Relaxed structures from a DFT study of an adlayer of C6H6 on Mo/Si-terminated tetragonal MoSi2(110)

They can include metastable forms and reference structures, such as a clean host or a free molecule. Learned potentials proposed many of the starting structures, and made any amorphous part.

A slab (C6H6Mo28Si56), relaxed in rev-vdW-DF2 with the first 42 atoms held:
96
Lattice="12.0174 0 0 -6.0044 10.4182 0 0 0 25" pbc="T T F"
Si 10.746 0.245 6
Mo 8.155 0.744 6
Si 5.564 1.243 6
Si 3.021 1.733 6
Mo 0.43 2.232 6
Si 9.857 2.732 6
Si 7.314 3.222 6
Mo 4.723 3.721 6
Si 2.132 4.22 6
Si -0.411 4.71 6
Mo -3.002 5.209 6
Si 6.424 5.708 6
Si 3.881 6.198 6
Mo 1.29 6.697 6
Si -1.301 7.197 6
Si -3.844 7.686 6
Mo 5.583 8.186 6
Si 2.992 8.685 6
Si 0.449 9.175 6
Mo -2.142 9.674 6
Si -4.733 10.173 6
Mo 0 0 8.274
Si 9.426 0.499 8.274
Si 6.884 0.989 8.274
Mo 4.293 1.488 8.274
Si 1.702 1.988 8.274
Si -0.841 2.477 8.274
Mo 8.585 2.977 8.274
Si 5.994 3.476 8.274
Si 3.451 3.966 8.274
Mo 0.86 4.465 8.274
Si -1.731 4.964 8.274
Si 7.744 5.454 8.274
Mo 5.153 5.953 8.274
Si 2.562 6.452 8.274
Si 0.019 6.942 8.274
Mo -2.572 7.441 8.274
Si 6.854 7.941 8.274
Si 4.312 8.431 8.274
Mo 1.721 8.93 8.274
Si -0.871 9.429 8.274
Si -3.413 9.919 8.274
Mo 8.156 0.745 10.515
Mo 0.433 2.24 10.52
Mo 4.724 3.722 10.519
Mo -3.002 5.21 10.519
Mo 1.288 6.688 10.529
Mo 5.582 8.185 10.514
Mo -2.142 9.673 10.514
Si 10.745 0.244 10.567
Si 5.565 1.243 10.569
Si 3.022 1.733 10.563
Si 9.856 2.731 10.563
Si 7.312 3.222 10.571
Si 2.131 4.221 10.58
Si -0.409 4.71 10.58
Si 6.425 5.709 10.572
Si 3.882 6.199 10.568
Si -1.301 7.196 10.568
Si -3.844 7.687 10.569
Si 2.992 8.687 10.567
Si 0.449 9.177 10.567
Si -4.732 10.171 10.567
Mo 0 0.002 12.718
Mo 4.291 1.484 12.716
Mo 8.587 2.973 12.715
Mo 5.152 5.959 12.723
Mo -2.571 7.444 12.721
Mo 1.722 8.934 12.718
Si 9.4 0.501 12.829
Si 6.907 0.993 12.823
Si 1.678 1.968 12.808
Si -0.825 2.456 12.808
Si 5.969 3.481 12.838
Si 3.483 3.959 12.811
Mo 0.859 4.45 12.788
Si -1.763 4.963 12.812
Si 7.769 5.449 12.836
Si 2.547 6.475 12.82
Si 0.043 6.962 12.819
Si 6.832 7.941 12.819
Si 4.337 8.433 12.826
Si -0.893 9.431 12.825
Si -3.387 9.918 12.827
H 2.309 4.976 15.437
H -0.12 5.549 15.431
C 0.194 4.51 15.546
C 1.564 4.188 15.552
H 3.036 2.641 15.926
C 1.971 2.882 15.903
C -0.754 3.523 15.894
H -1.815 3.782 15.909
C 1.028 1.92 16.232
C -0.342 2.241 16.228
H 1.35 0.912 16.503
H 10.937 1.482 16.494

A slab (C6H6Mo28Si56), relaxed in rev-vdW-DF2 with the first 42 atoms held:
96
Lattice="12.0174 0 0 -6.0044 10.4182 0 0 0 25" pbc="T T F"
Si 10.746 0.245 6
Mo 8.155 0.744 6
Si 5.564 1.243 6
Si 3.021 1.733 6
Mo 0.43 2.232 6
Si 9.857 2.732 6
Si 7.314 3.222 6
Mo 4.723 3.721 6
Si 2.132 4.22 6
Si -0.411 4.71 6
Mo -3.002 5.209 6
Si 6.424 5.708 6
Si 3.881 6.198 6
Mo 1.29 6.697 6
Si -1.301 7.197 6
Si -3.844 7.686 6
Mo 5.583 8.186 6
Si 2.992 8.685 6
Si 0.449 9.175 6
Mo -2.142 9.674 6
Si -4.733 10.173 6
Mo 0 0 8.274
Si 9.426 0.499 8.274
Si 6.884 0.989 8.274
Mo 4.293 1.488 8.274
Si 1.702 1.988 8.274
Si -0.841 2.477 8.274
Mo 8.585 2.977 8.274
Si 5.994 3.476 8.274
Si 3.451 3.966 8.274
Mo 0.86 4.465 8.274
Si -1.731 4.964 8.274
Si 7.744 5.454 8.274
Mo 5.153 5.953 8.274
Si 2.562 6.452 8.274
Si 0.019 6.942 8.274
Mo -2.572 7.441 8.274
Si 6.854 7.941 8.274
Si 4.312 8.431 8.274
Mo 1.721 8.93 8.274
Si -0.871 9.429 8.274
Si -3.413 9.919 8.274
Mo 8.155 0.743 10.514
Mo 0.431 2.234 10.515
Mo 4.725 3.729 10.52
Mo -3.001 5.21 10.519
Mo 1.291 6.698 10.519
Mo 5.581 8.176 10.529
Mo -2.142 9.674 10.514
Si 10.746 0.247 10.567
Si 5.565 1.241 10.567
Si 3.021 1.732 10.567
Si 9.857 2.731 10.569
Si 7.314 3.221 10.563
Si 2.132 4.22 10.563
Si -0.413 4.71 10.571
Si 6.424 5.71 10.58
Si 3.883 6.198 10.581
Si -1.3 7.198 10.572
Si -3.843 7.687 10.569
Si 2.992 8.684 10.567
Si 0.449 9.175 10.569
Si -4.732 10.175 10.567
Mo 0.001 0.005 12.718
Mo 4.293 1.49 12.718
Mo 8.583 2.972 12.716
Mo 0.862 4.462 12.715
Mo -2.573 7.447 12.722
Mo 1.721 8.932 12.721
Si 9.404 0.501 12.825
Si 6.909 0.988 12.826
Si 1.675 1.99 12.829
Si -0.819 2.482 12.823
Si 5.97 3.457 12.808
Si 3.468 3.945 12.81
Si -1.756 4.969 12.838
Si 7.775 5.447 12.81
Mo 5.152 5.939 12.787
Si 2.53 6.452 12.812
Si 0.044 6.938 12.836
Si 6.839 7.964 12.821
Si 4.335 8.451 12.818
Si -0.892 9.429 12.819
Si -3.387 9.921 12.827
H 6.66 6.415 15.442
H 4.249 7.057 15.433
C 4.533 6.01 15.549
C 5.892 5.648 15.56
H 7.319 4.061 15.941
C 6.261 4.332 15.914
C 3.556 5.05 15.894
H 2.502 5.339 15.905
C 5.29 3.397 16.239
C 3.93 3.757 16.23
H 5.582 2.38 16.511
H 3.168 3.021 16.492

A slab (C6H6Mo28Si56), relaxed in rev-vdW-DF2 with the first 42 atoms held:
96
Lattice="12.0174 0 0 -6.0044 10.4182 0 0 0 25" pbc="T T F"
Si 10.746 0.245 6
Mo 8.155 0.744 6
Si 5.564 1.243 6
Si 3.021 1.733 6
Mo 0.43 2.232 6
Si 9.857 2.732 6
Si 7.314 3.222 6
Mo 4.723 3.721 6
Si 2.132 4.22 6
Si -0.411 4.71 6
Mo -3.002 5.209 6
Si 6.424 5.708 6
Si 3.881 6.198 6
Mo 1.29 6.697 6
Si -1.301 7.197 6
Si -3.844 7.686 6
Mo 5.583 8.186 6
Si 2.992 8.685 6
Si 0.449 9.175 6
Mo -2.142 9.674 6
Si -4.733 10.173 6
Mo 0 0 8.274
Si 9.426 0.499 8.274
Si 6.884 0.989 8.274
Mo 4.293 1.488 8.274
Si 1.702 1.988 8.274
Si -0.841 2.477 8.274
Mo 8.585 2.977 8.274
Si 5.994 3.476 8.274
Si 3.451 3.966 8.274
Mo 0.86 4.465 8.274
Si -1.731 4.964 8.274
Si 7.744 5.454 8.274
Mo 5.153 5.953 8.274
Si 2.562 6.452 8.274
Si 0.019 6.942 8.274
Mo -2.572 7.441 8.274
Si 6.854 7.941 8.274
Si 4.312 8.431 8.274
Mo 1.721 8.93 8.274
Si -0.871 9.429 8.274
Si -3.413 9.919 8.274
Mo 8.155 0.745 10.514
Mo 0.431 2.232 10.514
Mo 4.725 3.73 10.529
Mo -3.002 5.208 10.518
Mo 1.29 6.696 10.52
Mo 5.581 8.178 10.52
Mo -2.143 9.673 10.515
Si 10.745 0.247 10.567
Si 5.564 1.241 10.567
Si 3.021 1.731 10.567
Si 9.857 2.731 10.569
Si 7.314 3.222 10.569
Si 2.131 4.219 10.568
Si -0.412 4.708 10.572
Si 6.423 5.708 10.58
Si 3.883 6.197 10.581
Si -1.299 7.197 10.571
Si -3.843 7.687 10.562
Si 2.992 8.685 10.564
Si 0.449 9.175 10.569
Si -4.732 10.174 10.567
Mo 4.291 1.484 12.718
Mo 8.585 2.974 12.721
Mo 0.861 4.458 12.723
Mo -2.574 7.445 12.715
Mo 1.722 8.934 12.716
Mo 6.013 10.416 12.718
Si 9.4 0.499 12.827
Si 6.906 0.987 12.825
Si 1.675 1.984 12.827
Si -0.819 2.477 12.82
Si 5.97 3.457 12.823
Si 3.466 3.943 12.817
Si -1.756 4.969 12.836
Si 7.776 5.455 12.81
Mo 5.156 5.967 12.788
Si 2.531 6.458 12.814
Si 0.045 6.937 12.838
Si 6.839 7.962 12.806
Si 4.336 8.449 12.81
Si -0.894 9.425 12.823
Si -3.387 9.917 12.829
H 6.331 4.94 15.438
H 3.862 5.309 15.437
C 5.931 5.949 15.558
C 4.54 6.157 15.551
H 7.873 6.837 15.935
C 6.794 7.008 15.911
C 4.026 7.427 15.894
H 2.945 7.581 15.906
C 6.276 8.254 16.237
C 4.885 8.464 16.229
H -5.069 9.07 16.509
H 4.48 9.443 16.492

A slab (C6H6Mo28Si56), relaxed in rev-vdW-DF2 with the first 42 atoms held:
96
Lattice="12.0174 0 0 -6.0044 10.4182 0 0 0 25" pbc="T T F"
Si 10.746 0.245 6
Mo 8.155 0.744 6
Si 5.564 1.243 6
Si 3.021 1.733 6
Mo 0.43 2.232 6
Si 9.857 2.732 6
Si 7.314 3.222 6
Mo 4.723 3.721 6
Si 2.132 4.22 6
Si -0.411 4.71 6
Mo -3.002 5.209 6
Si 6.424 5.708 6
Si 3.881 6.198 6
Mo 1.29 6.697 6
Si -1.301 7.197 6
Si -3.844 7.686 6
Mo 5.583 8.186 6
Si 2.992 8.685 6
Si 0.449 9.175 6
Mo -2.142 9.674 6
Si -4.733 10.173 6
Mo 0 0 8.274
Si 9.426 0.499 8.274
Si 6.884 0.989 8.274
Mo 4.293 1.488 8.274
Si 1.702 1.988 8.274
Si -0.841 2.477 8.274
Mo 8.585 2.977 8.274
Si 5.994 3.476 8.274
Si 3.451 3.966 8.274
Mo 0.86 4.465 8.274
Si -1.731 4.964 8.274
Si 7.744 5.454 8.274
Mo 5.153 5.953 8.274
Si 2.562 6.452 8.274
Si 0.019 6.942 8.274
Mo -2.572 7.441 8.274
Si 6.854 7.941 8.274
Si 4.312 8.431 8.274
Mo 1.721 8.93 8.274
Si -0.871 9.429 8.274
Si -3.413 9.919 8.274
Mo 8.157 0.752 10.52
Mo 0.43 2.234 10.52
Mo 4.722 3.721 10.518
Mo 9.012 5.199 10.529
Mo 1.29 6.697 10.514
Mo 5.583 8.185 10.514
Mo -2.141 9.675 10.515
Si 10.746 0.244 10.564
Si 5.563 1.243 10.562
Si 3.019 1.733 10.571
Si 9.855 2.733 10.581
Si 7.315 3.222 10.58
Si 2.132 4.221 10.572
Si -0.41 4.711 10.567
Si 6.424 5.708 10.569
Si 3.881 6.199 10.568
Si -1.3 7.198 10.567
Si -3.843 7.689 10.567
Si 2.993 8.683 10.567
Si 0.448 9.174 10.567
Si -4.732 10.173 10.569
Mo 4.294 1.485 12.715
Mo 0.859 4.472 12.723
Mo 5.153 5.955 12.721
Mo -2.571 7.446 12.718
Mo 1.721 8.932 12.718
Mo 6.012 10.414 12.716
Si 9.402 0.481 12.811
Si 6.899 0.968 12.805
Si 1.676 1.993 12.839
Si -0.81 2.471 12.814
Mo 8.581 2.963 12.788
Si 5.961 3.475 12.809
Si 3.476 3.961 12.837
Si -1.745 4.987 12.815
Si 7.768 5.474 12.824
Si 2.54 6.452 12.819
Si 0.045 6.946 12.826
Si 6.832 7.942 12.825
Si 4.338 8.431 12.827
Si -0.897 9.431 12.829
Si -3.39 9.922 12.823
H 9.819 3.675 15.435
H 7.34 3.962 15.437
C 9.171 2.805 15.546
C 7.774 2.967 15.557
H 10.812 1.433 15.899
C 9.727 1.552 15.889
C 6.947 1.88 15.912
H 5.864 2.016 15.94
C 8.903 0.488 16.226
C 7.507 0.653 16.238
H 3.337 9.94 16.488
H 0.857 10.233 16.512

A slab (C6H6Mo28Si56), relaxed in rev-vdW-DF2 with the first 42 atoms held:
96
Lattice="12.0174 0 0 -6.0044 10.4182 0 0 0 25" pbc="T T F"
Si 10.746 0.245 6
Mo 8.155 0.744 6
Si 5.564 1.243 6
Si 3.021 1.733 6
Mo 0.43 2.232 6
Si 9.857 2.732 6
Si 7.314 3.222 6
Mo 4.723 3.721 6
Si 2.132 4.22 6
Si -0.411 4.71 6
Mo -3.002 5.209 6
Si 6.424 5.708 6
Si 3.881 6.198 6
Mo 1.29 6.697 6
Si -1.301 7.197 6
Si -3.844 7.686 6
Mo 5.583 8.186 6
Si 2.992 8.685 6
Si 0.449 9.175 6
Mo -2.142 9.674 6
Si -4.733 10.173 6
Mo 0 0 8.274
Si 9.426 0.499 8.274
Si 6.884 0.989 8.274
Mo 4.293 1.488 8.274
Si 1.702 1.988 8.274
Si -0.841 2.477 8.274
Mo 8.585 2.977 8.274
Si 5.994 3.476 8.274
Si 3.451 3.966 8.274
Mo 0.86 4.465 8.274
Si -1.731 4.964 8.274
Si 7.744 5.454 8.274
Mo 5.153 5.953 8.274
Si 2.562 6.452 8.274
Si 0.019 6.942 8.274
Mo -2.572 7.441 8.274
Si 6.854 7.941 8.274
Si 4.312 8.431 8.274
Mo 1.721 8.93 8.274
Si -0.871 9.429 8.274
Si -3.413 9.919 8.274
Mo 8.155 0.743 10.514
Mo 0.431 2.234 10.515
Mo 4.725 3.729 10.52
Mo -3.002 5.21 10.52
Mo 1.29 6.698 10.518
Mo 5.58 8.176 10.529
Mo -2.143 9.674 10.514
Si 10.746 0.247 10.567
Si 5.564 1.241 10.567
Si 3.02 1.732 10.567
Si 9.857 2.731 10.569
Si 7.314 3.221 10.564
Si 2.131 4.22 10.563
Si -0.413 4.71 10.571
Si 6.423 5.71 10.581
Si 3.883 6.198 10.58
Si -1.3 7.198 10.572
Si -3.843 7.687 10.568
Si 2.992 8.685 10.568
Si 0.449 9.175 10.568
Si -4.733 10.175 10.567
Mo 0.001 0.005 12.718
Mo 4.293 1.49 12.718
Mo 8.584 2.972 12.716
Mo 0.861 4.462 12.715
Mo -2.573 7.448 12.723
Mo 1.721 8.932 12.721
Si 9.403 0.501 12.825
Si 6.909 0.989 12.826
Si 1.675 1.99 12.829
Si -0.818 2.481 12.823
Si 5.97 3.458 12.809
Si 3.466 3.944 12.807
Si -1.757 4.97 12.838
Si 7.775 5.448 12.814
Mo 5.149 5.939 12.788
Si 2.529 6.452 12.81
Si 0.044 6.938 12.836
Si 6.839 7.963 12.818
Si 4.335 8.451 12.821
Si -0.893 9.429 12.819
Si -3.387 9.922 12.826
H 6.493 6.554 15.436
H 4.039 7.007 15.432
C 5.788 5.73 15.549
C 4.404 5.986 15.55
H 7.333 4.254 15.915
C 6.258 4.445 15.898
C 3.506 4.955 15.902
H 2.433 5.163 15.923
C 5.363 3.438 16.231
C 3.98 3.695 16.233
H 5.734 2.446 16.499
H 3.279 2.903 16.503

A slab (C12H12Mo28Si56), relaxed in rev-vdW-DF2 with the first 42 atoms held:
108
Lattice="12.0174 0 0 -6.0044 10.4182 0 0 0 25" pbc="T T F"
Si 10.746 0.245 6
Mo 8.155 0.744 6
Si 5.564 1.243 6
Si 3.021 1.733 6
Mo 0.43 2.232 6
Si 9.857 2.732 6
Si 7.314 3.222 6
Mo 4.723 3.721 6
Si 2.132 4.22 6
Si -0.411 4.71 6
Mo -3.002 5.209 6
Si 6.424 5.708 6
Si 3.881 6.198 6
Mo 1.29 6.697 6
Si -1.301 7.197 6
Si -3.844 7.686 6
Mo 5.583 8.186 6
Si 2.992 8.685 6
Si 0.449 9.175 6
Mo -2.142 9.674 6
Si -4.733 10.173 6
Mo 0 0 8.274
Si 9.426 0.499 8.274
Si 6.884 0.989 8.274
Mo 4.293 1.488 8.274
Si 1.702 1.988 8.274
Si -0.841 2.477 8.274
Mo 8.585 2.977 8.274
Si 5.994 3.476 8.274
Si 3.451 3.966 8.274
Mo 0.86 4.465 8.274
Si -1.731 4.964 8.274
Si 7.744 5.454 8.274
Mo 5.153 5.953 8.274
Si 2.562 6.452 8.274
Si 0.019 6.942 8.274
Mo -2.572 7.441 8.274
Si 6.854 7.941 8.274
Si 4.312 8.431 8.274
Mo 1.721 8.93 8.274
Si -0.871 9.429 8.274
Si -3.413 9.919 8.274
Mo 8.152 0.734 10.531
Mo 0.426 2.224 10.518
Mo 4.721 3.718 10.511
Mo -3.001 5.211 10.511
Mo 1.293 6.706 10.518
Mo 5.585 8.196 10.531
Mo -2.142 9.674 10.516
Si 10.748 0.243 10.58
Si 5.566 1.244 10.57
Si 3.021 1.735 10.562
Si 9.857 2.734 10.563
Si 7.313 3.225 10.566
Si 2.132 4.219 10.564
Si -0.413 4.711 10.564
Si 6.424 5.705 10.566
Si 3.881 6.195 10.563
Si -1.301 7.195 10.562
Si -3.846 7.686 10.57
Si 2.99 8.686 10.58
Si 0.449 9.174 10.581
Si -4.734 10.173 10.581
Mo 4.291 1.494 12.715
Mo 8.586 2.987 12.714
Mo 0.86 4.465 12.712
Mo 5.151 5.943 12.715
Mo -2.572 7.436 12.714
Mo 0.003 0.017 12.786
Si 9.404 0.528 12.806
Si 6.907 1.008 12.835
Si 1.687 2.01 12.802
Si -0.814 2.499 12.814
Si 5.973 3.472 12.819
Si 3.477 3.964 12.83
Si -1.757 4.966 12.83
Si 7.764 5.457 12.819
Si 2.533 6.431 12.812
Si 0.032 6.919 12.802
Si 6.83 7.922 12.835
Si 4.333 8.401 12.806
Mo 1.716 8.912 12.785
Si -0.904 9.43 12.811
Si -3.38 9.918 12.813
H -4.565 9.468 15.449
H 4.974 9.618 15.429
H 2.744 9.7 15.433
H 0.269 9.905 15.452
C 0.954 0.016 15.601
C 11.569 0.105 15.573
C 2.133 8.808 15.579
C 0.733 8.929 15.605
C 10.943 1.321 15.919
H 9.852 1.392 15.91
H 3.821 7.484 15.915
C 2.732 7.579 15.924
C 1.719 1.138 15.972
H 2.808 1.062 16.002
C -0.057 7.823 15.971
H -1.144 7.922 15.999
C 1.09 2.332 16.299
C -0.312 2.424 16.274
C 1.945 6.492 16.275
C 0.546 6.614 16.296
H -0.805 3.363 16.534
H 2.418 5.542 16.533
H 1.69 3.199 16.583
H -0.073 5.758 16.574

A slab (C12H12Mo28Si56), relaxed in rev-vdW-DF2 with the first 42 atoms held:
108
Lattice="12.0174 0 0 -6.0044 10.4182 0 0 0 25" pbc="T T F"
Si 10.746 0.245 6
Mo 8.155 0.744 6
Si 5.564 1.243 6
Si 3.021 1.733 6
Mo 0.43 2.232 6
Si 9.857 2.732 6
Si 7.314 3.222 6
Mo 4.723 3.721 6
Si 2.132 4.22 6
Si -0.411 4.71 6
Mo -3.002 5.209 6
Si 6.424 5.708 6
Si 3.881 6.198 6
Mo 1.29 6.697 6
Si -1.301 7.197 6
Si -3.844 7.686 6
Mo 5.583 8.186 6
Si 2.992 8.685 6
Si 0.449 9.175 6
Mo -2.142 9.674 6
Si -4.733 10.173 6
Mo 0 0 8.274
Si 9.426 0.499 8.274
Si 6.884 0.989 8.274
Mo 4.293 1.488 8.274
Si 1.702 1.988 8.274
Si -0.841 2.477 8.274
Mo 8.585 2.977 8.274
Si 5.994 3.476 8.274
Si 3.451 3.966 8.274
Mo 0.86 4.465 8.274
Si -1.731 4.964 8.274
Si 7.744 5.454 8.274
Mo 5.153 5.953 8.274
Si 2.562 6.452 8.274
Si 0.019 6.942 8.274
Mo -2.572 7.441 8.274
Si 6.854 7.941 8.274
Si 4.312 8.431 8.274
Mo 1.721 8.93 8.274
Si -0.871 9.429 8.274
Si -3.413 9.919 8.274
Mo 8.153 0.744 10.516
Mo 0.428 2.23 10.515
Mo 4.72 3.711 10.521
Mo -3 5.219 10.522
Mo 1.291 6.7 10.516
Mo 5.584 8.186 10.516
Mo -2.142 9.674 10.533
Si 10.743 0.245 10.57
Si 5.563 1.245 10.578
Si 3.021 1.734 10.575
Si 9.857 2.732 10.571
Si 7.315 3.222 10.562
Si 2.132 4.221 10.565
Si -0.413 4.71 10.565
Si 6.423 5.708 10.563
Si 3.88 6.199 10.57
Si -1.301 7.197 10.576
Si -3.843 7.685 10.577
Si 2.994 8.685 10.571
Si 0.453 9.176 10.561
Si -4.738 10.172 10.56
Mo 8.583 2.985 12.718
Mo 0.859 4.465 12.711
Mo 5.154 5.945 12.717
Mo 1.72 8.933 12.72
Mo 6.012 10.415 12.719
Si 9.402 0.505 12.831
Si 6.92 0.996 12.818
Mo 4.288 1.492 12.785
Si 1.671 1.994 12.804
Si -0.816 2.472 12.841
Si 5.974 3.492 12.806
Si 3.472 3.99 12.818
Si -1.753 4.942 12.818
Si 7.764 5.438 12.813
Si 2.535 6.457 12.841
Si 0.049 6.936 12.806
Mo -2.569 7.44 12.786
Si 6.818 7.935 12.816
Si 4.336 8.425 12.832
Si -0.873 9.436 12.788
Si -3.413 9.915 12.784
H 5.414 0.508 15.41
H 2.915 0.645 15.398
H -1.164 8.23 15.386
H -3.651 8.506 15.402
C 3.512 1.545 15.549
C -1.809 7.365 15.543
C 4.917 1.468 15.559
C -3.208 7.521 15.556
C 2.876 2.747 15.927
H 1.785 2.798 15.93
H -0.155 6.018 15.927
C -1.242 6.131 15.929
H 6.761 2.519 15.97
C 5.671 2.592 15.954
C 7.993 6.445 15.966
H 6.909 6.581 15.989
C 3.631 3.849 16.299
C 5.035 3.77 16.317
C -2.056 5.078 16.317
C 8.564 5.239 16.342
H -1.613 4.125 16.612
H 5.618 4.639 16.623
H 3.135 4.779 16.585
H 7.934 4.411 16.668

A slab (C12H12Mo28Si56), relaxed in rev-vdW-DF2 with the first 42 atoms held:
108
Lattice="12.0174 0 0 -6.0044 10.4182 0 0 0 25" pbc="T T F"
Si 10.746 0.245 6
Mo 8.155 0.744 6
Si 5.564 1.243 6
Si 3.021 1.733 6
Mo 0.43 2.232 6
Si 9.857 2.732 6
Si 7.314 3.222 6
Mo 4.723 3.721 6
Si 2.132 4.22 6
Si -0.411 4.71 6
Mo -3.002 5.209 6
Si 6.424 5.708 6
Si 3.881 6.198 6
Mo 1.29 6.697 6
Si -1.301 7.197 6
Si -3.844 7.686 6
Mo 5.583 8.186 6
Si 2.992 8.685 6
Si 0.449 9.175 6
Mo -2.142 9.674 6
Si -4.733 10.173 6
Mo 0 0 8.274
Si 9.426 0.499 8.274
Si 6.884 0.989 8.274
Mo 4.293 1.488 8.274
Si 1.702 1.988 8.274
Si -0.841 2.477 8.274
Mo 8.585 2.977 8.274
Si 5.994 3.476 8.274
Si 3.451 3.966 8.274
Mo 0.86 4.465 8.274
Si -1.731 4.964 8.274
Si 7.744 5.454 8.274
Mo 5.153 5.953 8.274
Si 2.562 6.452 8.274
Si 0.019 6.942 8.274
Mo -2.572 7.441 8.274
Si 6.854 7.941 8.274
Si 4.312 8.431 8.274
Mo 1.721 8.93 8.274
Si -0.871 9.429 8.274
Si -3.413 9.919 8.274
Mo 8.158 0.753 10.518
Mo 0.433 2.243 10.531
Mo 4.723 3.721 10.517
Mo 9.012 5.199 10.531
Mo 1.287 6.689 10.518
Mo 5.582 8.183 10.511
Mo -2.141 9.676 10.511
Si 10.746 0.242 10.563
Si 5.564 1.242 10.562
Si 3.019 1.733 10.57
Si 9.855 2.733 10.58
Si 7.314 3.221 10.581
Si 2.131 4.22 10.581
Si -0.409 4.709 10.58
Si 6.426 5.708 10.57
Si 3.881 6.2 10.562
Si -1.3 7.199 10.563
Si -3.844 7.689 10.566
Si 2.993 8.684 10.564
Si 0.448 9.176 10.564
Si -4.733 10.17 10.566
Mo 4.293 1.483 12.714
Mo 5.152 5.958 12.714
Mo -2.57 7.452 12.714
Mo 1.721 8.93 12.712
Mo 6.011 10.408 12.715
Si 9.398 0.478 12.813
Si 6.897 0.966 12.802
Si 1.677 1.969 12.835
Si -0.819 2.448 12.807
Mo 8.581 2.959 12.785
Si 5.96 3.477 12.812
Si 3.485 3.965 12.813
Mo 0.864 4.483 12.786
Si -1.753 4.994 12.805
Si 7.768 5.473 12.835
Si 2.548 6.476 12.801
Si 0.046 6.964 12.812
Si 6.833 7.937 12.819
Si 4.337 8.429 12.83
Si -0.897 9.431 12.83
Si -3.393 9.922 12.819
H 2.284 3.509 15.449
H -0.192 3.694 15.433
H 9.6 3.77 15.431
H 7.123 3.927 15.452
C 9.007 2.867 15.577
C 7.606 2.96 15.606
C 1.812 4.482 15.599
C 0.411 4.59 15.575
C 9.63 1.649 15.92
H 10.72 1.574 15.91
C -0.198 5.815 15.919
H -1.287 5.901 15.913
C 6.837 1.84 15.974
H 5.748 1.919 16.004
H 3.681 5.504 15.992
C 2.593 5.595 15.964
C 8.864 0.547 16.273
C 7.463 0.643 16.298
C 1.982 6.798 16.289
C 0.581 6.909 16.269
H 0.1 7.854 16.527
H 3.351 10.024 16.53
H 2.592 7.659 16.567
H 0.857 10.195 16.579

A slab (C12H12Mo28Si56), relaxed in rev-vdW-DF2 with the first 42 atoms held:
108
Lattice="12.0174 0 0 -6.0044 10.4182 0 0 0 25" pbc="T T F"
Si 10.746 0.245 6
Mo 8.155 0.744 6
Si 5.564 1.243 6
Si 3.021 1.733 6
Mo 0.43 2.232 6
Si 9.857 2.732 6
Si 7.314 3.222 6
Mo 4.723 3.721 6
Si 2.132 4.22 6
Si -0.411 4.71 6
Mo -3.002 5.209 6
Si 6.424 5.708 6
Si 3.881 6.198 6
Mo 1.29 6.697 6
Si -1.301 7.197 6
Si -3.844 7.686 6
Mo 5.583 8.186 6
Si 2.992 8.685 6
Si 0.449 9.175 6
Mo -2.142 9.674 6
Si -4.733 10.173 6
Mo 0 0 8.274
Si 9.426 0.499 8.274
Si 6.884 0.989 8.274
Mo 4.293 1.488 8.274
Si 1.702 1.988 8.274
Si -0.841 2.477 8.274
Mo 8.585 2.977 8.274
Si 5.994 3.476 8.274
Si 3.451 3.966 8.274
Mo 0.86 4.465 8.274
Si -1.731 4.964 8.274
Si 7.744 5.454 8.274
Mo 5.153 5.953 8.274
Si 2.562 6.452 8.274
Si 0.019 6.942 8.274
Mo -2.572 7.441 8.274
Si 6.854 7.941 8.274
Si 4.312 8.431 8.274
Mo 1.721 8.93 8.274
Si -0.871 9.429 8.274
Si -3.413 9.919 8.274
Mo 8.152 0.734 10.531
Mo 0.427 2.224 10.518
Mo 4.721 3.719 10.511
Mo -3.001 5.212 10.511
Mo 1.294 6.706 10.518
Mo 5.586 8.196 10.531
Mo -2.142 9.674 10.517
Si 10.748 0.244 10.58
Si 5.566 1.244 10.57
Si 3.021 1.735 10.562
Si 9.857 2.735 10.563
Si 7.314 3.225 10.566
Si 2.133 4.219 10.564
Si -0.412 4.711 10.564
Si 6.424 5.706 10.566
Si 3.881 6.195 10.563
Si -1.301 7.195 10.562
Si -3.846 7.686 10.57
Si 2.99 8.686 10.579
Si 0.45 9.174 10.581
Si -4.734 10.174 10.581
Mo 4.292 1.494 12.715
Mo 8.586 2.987 12.714
Mo 0.86 4.465 12.712
Mo 5.151 5.944 12.715
Mo -2.571 7.436 12.715
Mo 0.003 0.018 12.785
Si 9.404 0.529 12.806
Si 6.907 1.008 12.835
Si 1.688 2.01 12.801
Si -0.814 2.499 12.813
Si 5.973 3.473 12.819
Si 3.477 3.965 12.83
Si -1.757 4.965 12.83
Si 7.764 5.458 12.819
Si 2.534 6.43 12.812
Si 0.032 6.919 12.802
Si 6.83 7.923 12.837
Si 4.333 8.402 12.805
Mo 1.716 8.912 12.786
Si -0.904 9.431 12.812
Si -3.38 9.918 12.813
H 5.035 9.601 15.435
H 2.789 9.69 15.427
H 0.314 9.9 15.444
H -4.5 9.516 15.463
C 0.993 0.05 15.616
C 11.606 0.103 15.581
C 2.175 8.8 15.57
C 0.775 8.923 15.593
H 9.856 1.348 15.901
C 10.947 1.303 15.916
H 3.86 7.473 15.913
C 2.772 7.57 15.918
H 2.818 1.146 16.017
C 1.727 1.193 15.983
C -0.017 7.818 15.96
H -1.104 7.92 15.987
C -0.338 2.429 16.268
C 1.065 2.373 16.3
C 1.982 6.485 16.27
C 0.582 6.609 16.288
H -0.857 3.356 16.518
H 2.453 5.535 16.531
H 1.64 3.257 16.581
H -0.038 5.755 16.568
